Relaxed surfaces of RuNi2Li3O6 (Fddd)

Miller indices refer to the conventional cell with roughly a = 8.3 Å, b = 5.9 Å, c = 17.6 Å. A slab's termination, or an adsorbate's site, needn't be the most stable one. Unless it was free, the lattice is the bulk crystal's, which may come from another functional.

A (100) slab (36 Li, 24 Ni, 72 O and 12 Ru atoms), relaxed in r2SCAN+U:
144
Lattice="5.8472 0 0 0 17.6605 0 0 0 25.1568" pbc="T T F"
O 5.105 2.186 7.268
O 2.088 5.174 7.331
O 5.259 5.228 7.288
O 2.095 7.976 7.286
O 2.181 11.016 7.268
O 5.012 14.004 7.331
O 2.335 14.059 7.288
O 5.019 16.807 7.286
Li 0.608 0.759 7.36
Ni 3.749 0.777 7.366
Ni 0.638 3.586 7.374
Li 3.753 3.621 7.351
Ru 0.761 6.595 7.442
Li 3.677 6.6 7.392
O 5.275 8.012 7.365
Ni 0.825 9.608 7.366
Li 3.532 9.589 7.36
Ni 3.562 12.416 7.374
Li 0.83 12.451 7.351
Li 0.754 15.431 7.392
Ru 3.685 15.426 7.442
O 2.352 16.843 7.365
O 2.191 2.176 7.495
O 5.115 11.006 7.495
Li 5.107 2.194 9.294
O 0.748 6.615 9.323
Li 2.183 11.025 9.294
O 3.671 15.445 9.323
O 3.553 0.776 9.403
Ru 2.181 2.193 9.424
O 0.813 3.621 9.413
Ni 2.207 5.149 9.422
Ni 5.102 8.077 9.427
O 0.629 9.606 9.403
Ru 5.105 11.023 9.423
O 3.736 12.451 9.413
Ni 5.131 13.979 9.422
Ni 2.178 16.908 9.427
O 0.802 0.784 9.472
O 3.562 3.6 9.484
Li 5.108 5.049 9.454
Li 2.216 8.168 9.453
O 3.725 9.615 9.472
O 0.639 12.43 9.484
Li 2.185 13.879 9.454
Li 5.14 16.998 9.453
O 3.669 6.61 9.552
O 0.746 15.44 9.552
O 2.179 2.209 11.404
O 5.103 11.04 11.404
Li 3.651 0.678 11.52
Ni 0.727 0.762 11.527
Ni 3.657 3.646 11.531
Li 0.719 3.729 11.51
O 2.292 5.216 11.474
Ru 3.672 6.619 11.522
O 5.046 8.027 11.491
Li 0.727 9.508 11.52
Ni 3.651 9.593 11.527
Ni 0.733 12.477 11.531
Li 3.643 12.559 11.51
O 5.216 14.046 11.474
Ru 0.748 15.45 11.522
O 2.122 16.858 11.491
O 5.049 5.21 11.556
O 2.288 8.023 11.567
O 2.125 14.04 11.556
O 5.211 16.853 11.567
O 5.107 2.199 11.691
Li 0.744 6.618 11.657
O 2.183 11.029 11.691
Li 3.667 15.449 11.657
Li 2.18 2.212 13.499
O 3.664 6.631 13.466
Li 5.103 11.042 13.499
O 0.741 15.461 13.466
O 0.636 0.807 13.59
Ru 5.099 2.211 13.635
O 3.722 3.62 13.601
Li 2.204 5.101 13.647
Ni 5.114 5.184 13.626
Ni 2.196 8.068 13.63
Li 5.12 8.153 13.637
O 3.56 9.638 13.59
Ru 2.175 11.041 13.635
O 0.799 12.451 13.601
Li 5.128 13.932 13.647
Ni 2.19 14.014 13.626
Ni 5.12 16.898 13.63
Li 2.196 16.983 13.637
O 3.725 0.803 13.666
O 0.631 3.615 13.682
O 0.802 9.633 13.666
O 3.555 12.445 13.682
O 0.745 6.621 13.752
O 3.668 15.451 13.752
O 5.101 2.221 15.605
O 2.178 11.051 15.605
Li 0.707 0.662 15.703
Ni 3.669 0.753 15.73
Ni 0.717 3.681 15.734
Li 3.663 3.781 15.703
O 2.111 5.209 15.743
O 5.209 5.23 15.673
Ru 0.742 6.637 15.733
O 2.122 8.046 15.685
Li 3.631 9.492 15.703
Ni 0.745 9.583 15.73
Ni 3.64 12.512 15.734
Li 0.739 12.612 15.703
O 5.035 14.04 15.743
O 2.285 14.06 15.673
Ru 3.666 15.467 15.733
O 5.045 16.876 15.685
O 2.176 2.215 15.834
O 5.218 8.055 15.754
O 5.099 11.045 15.834
O 2.294 16.885 15.754
Li 3.664 6.636 15.862
Li 0.74 15.466 15.862
Ru 2.163 2.235 17.714
O 0.732 6.654 17.662
Ru 5.086 11.065 17.714
O 3.656 15.484 17.662
O 3.496 0.818 17.792
Li 5.093 2.23 17.764
O 0.835 3.656 17.826
Ni 2.285 5.244 17.782
Li 5.017 5.21 17.806
Li 2.316 8.071 17.797
Ni 5.022 8.053 17.791
O 0.572 9.648 17.792
Li 2.17 11.06 17.764
O 3.759 12.487 17.826
Li 2.094 14.04 17.806
Ni 5.209 14.074 17.782
Ni 2.098 16.883 17.791
Li 5.239 16.901 17.797
O 0.828 0.854 17.871
O 3.512 3.602 17.869
O 3.666 6.644 17.889
O 3.752 9.684 17.871
O 0.589 12.432 17.869
O 0.742 15.474 17.889

A (101) slab (24 Li, 16 Ni, 48 O and 8 Ru atoms), relaxed in r2SCAN+U:
96
Lattice="5.8472 0 0 0 9.7872 0 0 0 29.2742" pbc="T T F"
O 2.206 3.209 7.288
O 3.641 8.103 7.288
Ni 3.553 1.95 7.82
Ni 2.294 6.844 7.82
Li 0.804 1.788 7.922
Li 5.044 6.681 7.922
O 5.007 0.695 8.279
O 0.84 5.588 8.279
O 2.252 0.603 8.445
O 3.595 5.496 8.445
Ru 2.131 4.235 8.863
Ru 3.716 9.129 8.863
Li 5.075 4.324 9.203
Li 0.772 9.218 9.203
O 3.567 2.964 9.544
O 2.281 7.858 9.544
O 0.762 3.005 9.572
O 5.085 7.898 9.572
Li 5.064 1.637 10.235
Li 0.783 6.53 10.235
Ni 2.214 1.562 10.275
Ni 3.633 6.456 10.275
O 3.676 0.188 10.707
O 2.171 5.081 10.707
O 0.737 0.321 10.985
O 5.11 5.215 10.985
Ni 0.742 3.846 11.468
Li 3.598 3.795 11.505
Li 2.249 8.688 11.505
Ni 5.105 8.74 11.468
O 2.122 2.425 12.127
O 3.726 7.319 12.127
O 5.215 2.45 12.188
O 0.632 7.344 12.188
Li 3.666 1.155 12.733
Li 2.181 6.049 12.733
Ru 0.741 1.164 12.756
Ru 5.106 6.058 12.756
O 0.638 4.769 13.312
O 5.21 9.663 13.312
O 3.726 4.796 13.378
O 2.121 9.69 13.378
Ni 5.115 3.375 14.018
Li 2.199 3.451 13.977
Ni 0.732 8.269 14.018
Li 3.648 8.345 13.977
O 0.738 2.008 14.512
O 5.109 6.902 14.512
O 3.662 2.123 14.761
O 2.185 7.017 14.761
Li 5.123 0.68 15.296
Ni 2.191 0.756 15.256
Li 0.725 5.574 15.296
Ni 3.656 5.65 15.256
O 5.045 4.229 15.896
O 0.803 9.123 15.896
O 2.286 4.256 15.961
O 3.561 9.15 15.961
Li 0.742 2.976 16.541
Ru 3.665 2.967 16.518
Ru 2.182 7.861 16.518
Li 5.105 7.87 16.541
O 2.291 1.681 17.086
O 5.045 1.706 17.146
O 0.802 6.6 17.146
O 3.556 6.575 17.086
Li 0.675 0.337 17.769
Ni 3.666 0.285 17.805
Ni 2.181 5.179 17.805
Li 5.172 5.23 17.769
O 3.661 3.81 18.289
O 2.187 8.704 18.289
O 0.753 3.944 18.567
O 5.094 8.837 18.567
Li 2.14 2.495 19.038
Ni 5.138 2.569 18.999
Li 3.707 7.389 19.038
Ni 0.709 7.463 18.999
O 3.686 1.127 19.702
O 0.643 1.167 19.73
O 2.161 6.02 19.702
O 5.204 6.061 19.73
Li 3.696 4.701 20.071
Li 2.151 9.595 20.071
Ru 0.793 4.79 20.411
Ru 5.054 9.684 20.411
O 5.175 3.529 20.828
O 0.672 8.422 20.828
O 2.083 3.437 20.995
O 3.764 8.33 20.995
Li 3.727 2.344 21.352
Li 2.12 7.237 21.352
Ni 0.629 2.181 21.453
Ni 5.218 7.075 21.453
O 5.13 0.922 21.985
O 0.718 5.816 21.985

A (001) slab (24 Li, 16 Ni, 48 O and 8 Ru atoms), relaxed in r2SCAN+U:
96
Lattice="5.8472 0 0 0 8.3705 0 0 0 30.7291" pbc="T T F"
O 3.707 0.889 7.379
O 0.643 1.158 7.388
Li 3.611 2.898 7.416
O 0.783 5.074 7.38
O 3.566 5.344 7.388
Li 0.687 7.083 7.416
Ni 0.709 3.113 7.452
Ni 3.632 7.299 7.452
Li 2.17 0.961 8.748
Ru 5.117 0.981 8.687
O 5.052 2.961 8.709
O 2.22 3.195 8.702
Li 5.093 5.146 8.748
Ru 2.193 5.166 8.687
O 2.129 7.146 8.709
O 5.143 7.38 8.702
O 0.632 0.935 10.151
O 3.734 1.005 10.15
Ni 3.655 3.069 10.21
O 3.555 5.121 10.151
O 0.81 5.19 10.15
Ni 0.731 7.254 10.21
Li 0.727 3.08 10.356
Li 3.651 7.265 10.356
Li 2.201 0.97 11.61
Li 5.125 5.156 11.61
Ni 5.112 0.975 11.697
O 5.046 3.046 11.747
Ni 2.189 5.16 11.697
O 2.122 7.232 11.747
O 2.283 3.096 11.752
O 5.207 7.281 11.752
O 0.734 0.828 13.155
O 3.666 1.104 13.163
Li 0.74 3.057 13.168
Ru 3.668 3.059 13.159
O 3.657 5.013 13.155
O 0.742 5.29 13.163
Ru 0.744 7.244 13.159
Li 3.664 7.242 13.168
Ni 2.192 0.957 14.6
O 2.288 3.011 14.563
O 5.043 3.082 14.566
Ni 5.116 5.142 14.6
O 5.211 7.196 14.563
O 2.12 7.268 14.566
Li 5.121 0.962 14.681
Li 2.198 5.147 14.681
Li 0.726 3.044 16.048
Li 3.65 7.23 16.048
Ni 3.655 3.049 16.129
Ni 0.731 7.234 16.129
O 0.804 0.923 16.164
O 3.559 0.995 16.166
O 3.727 5.109 16.164
O 0.636 5.18 16.166
Ru 2.18 0.947 17.57
Li 5.107 0.949 17.561
O 2.181 2.902 17.566
O 5.113 3.178 17.575
Li 2.183 5.135 17.561
Ru 5.103 5.132 17.57
O 5.105 7.087 17.566
O 2.19 7.363 17.575
O 3.564 0.91 18.977
O 0.801 0.96 18.982
Ni 0.735 3.031 19.032
O 0.64 5.095 18.977
O 3.725 5.145 18.982
Ni 3.658 7.216 19.032
Li 3.646 3.035 19.119
Li 0.722 7.221 19.119
Li 5.12 0.926 20.373
Li 2.196 5.112 20.373
Ni 2.192 0.937 20.519
Ni 5.116 5.122 20.519
O 2.114 3.001 20.579
O 5.215 3.071 20.578
O 5.037 7.186 20.579
O 2.292 7.256 20.578
O 3.628 0.811 22.027
O 0.795 1.045 22.021
Ru 0.731 3.025 22.042
Li 3.677 3.045 21.981
O 0.704 4.997 22.027
O 3.718 5.23 22.021
Li 0.754 7.23 21.981
Ru 3.654 7.211 22.042
Ni 5.139 0.893 23.277
Li 2.236 1.108 23.313
O 5.205 2.847 23.341
O 2.141 3.117 23.35
Ni 2.215 5.078 23.277
Li 5.16 5.293 23.313
O 2.281 7.033 23.341
O 5.064 7.303 23.35

A (012) slab (36 Li, 24 Ni, 72 O and 12 Ru atoms, net moment 2.4 μB), relaxed in r2SCAN+U with the first 56 atoms held:
144
Lattice="8.3705 0 0 4.1494 10.5907 0 0 0 28.6808" pbc="T T F"
Ru 7.279 3.949 11.72
O 9.235 3.95 11.713
Li 3.094 3.951 11.718
O 5.324 3.955 11.717
Li 1.007 1.87 12.085
Ni 5.195 1.944 12.129
O 7.256 2.015 12.089
O 3.141 1.926 12.23
O 9.307 10.476 12.405
O 5.192 10.387 12.546
Ni 7.253 10.458 12.507
Li 11.441 10.532 12.55
O 7.125 8.447 12.918
Ru 5.169 8.453 12.915
Li 9.354 8.451 12.918
O 11.584 8.453 12.922
Li 3.082 6.364 13.296
Ni 7.27 6.433 13.348
O 5.216 6.519 13.291
O 9.331 6.424 13.428
O 7.303 4.365 13.645
Ni 9.364 4.356 13.725
O 3.047 4.269 13.782
Li 5.181 4.425 13.777
O 1.138 2.341 14.155
Ru 3.094 2.335 14.158
O 5.05 2.336 14.151
Li 7.279 2.337 14.155
Li 5.192 0.256 14.523
O 3.071 0.401 14.527
Ni 1.01 0.33 14.566
O 7.326 0.312 14.668
O 5.122 8.862 14.843
Ni 11.438 8.844 14.944
O 9.377 8.773 14.984
Li 7.256 8.918 14.988
O 2.939 6.833 15.356
Li 5.169 6.837 15.355
O 7.398 6.838 15.36
Ru 9.354 6.839 15.353
Li 7.267 4.749 15.734
O 9.401 4.905 15.729
Ni 3.084 4.818 15.785
O 5.146 4.809 15.866
O 3.117 2.75 16.082
Ni 5.178 2.741 16.163
O 7.232 2.655 16.219
Li 9.366 2.81 16.214
O 0.865 0.721 16.589
Li 3.094 0.722 16.593
O 5.324 0.727 16.592
Ru 7.279 0.721 16.596
Li 5.156 9.232 16.96
Ni 9.344 9.307 17.004
O 11.405 9.378 16.964
O 7.29 9.289 17.105
O 7.09 4.857 7.237
Li 8.942 4.726 7.285
Ni 5.309 4.811 7.393
O 3.352 5.004 7.351
O 9.492 2.907 7.677
Ni 3.173 2.975 7.712
O 5.122 2.979 7.67
Li 7.106 2.98 7.706
O 2.939 0.974 7.971
O 7.464 1.034 8.07
Li 5.256 1.074 8.074
Ru 0.996 1.018 8.154
O 5.2 9.723 8.413
Ni 7.244 9.59 8.531
Li 11.471 9.557 8.489
O 9.334 9.647 8.577
O 7.335 7.674 8.836
O 2.959 7.508 8.885
Ni 9.274 7.598 8.893
Li 5.379 7.703 8.935
Li 7.23 5.753 8.986
O 9.499 5.547 9.094
Ru 3.099 5.585 9.16
O 5.067 5.65 9.207
Li 5.179 3.415 9.67
O 3.06 3.63 9.653
Ni 9.387 3.572 9.671
O 7.352 3.481 9.83
O 1.004 1.471 9.996
O 5.224 1.403 10.127
Ni 7.274 1.459 10.086
Li 3.153 1.552 10.141
Li 5.172 10.019 10.523
Ru 9.353 10.05 10.475
O 7.393 10.099 10.502
O 11.316 10.051 10.494
Li 7.281 7.933 10.811
Ni 11.445 8.017 10.891
O 9.396 8.123 10.872
O 5.142 8.037 10.999
O 3.11 5.973 11.15
Ni 5.173 5.967 11.254
Li 9.381 6.016 11.294
O 7.228 5.874 11.364
Li 3.087 7.301 17.316
O 9.311 7.25 17.304
O 5.179 7.184 17.438
Ni 7.248 7.244 17.381
Li 9.383 5.258 17.749
O 3.194 5.248 17.812
Ru 5.163 5.224 17.791
O 7.13 5.228 17.791
Li 3.124 3.131 18.112
Ni 7.268 3.212 18.205
O 5.214 3.298 18.161
O 9.359 3.213 18.282
O 7.323 1.164 18.524
Ni 1.002 1.12 18.59
O 3.033 1.054 18.629
Li 5.186 1.23 18.665
Ru 7.248 9.718 19.04
O 9.222 9.653 19.043
Li 11.459 9.753 19.005
O 5.268 9.673 19.087
Li 9.298 7.53 19.314
Ni 5.175 7.658 19.401
O 7.194 7.742 19.529
O 5.109 5.632 19.715
O 3.159 7.629 19.703
Ni 3.053 5.596 19.8
Li 7.279 5.622 19.758
O 9.387 5.565 19.864
Ru 9.325 3.646 20.13
Li 5.258 3.526 20.234
O 7.42 3.64 20.254
O 2.898 3.672 20.313
O 5.124 1.649 20.649
Li 7.093 1.645 20.55
O 1.089 1.732 20.566
Ni 3.168 1.662 20.585
O 7.258 10.188 20.946
Li 5.064 10.468 20.926
O 11.449 10.087 20.996
Ni 9.394 10.344 20.957
Li 7.658 8.359 21.366
Ru 11.307 8.242 21.513
O 9.497 8.452 21.723
O 4.086 7.779 22.652
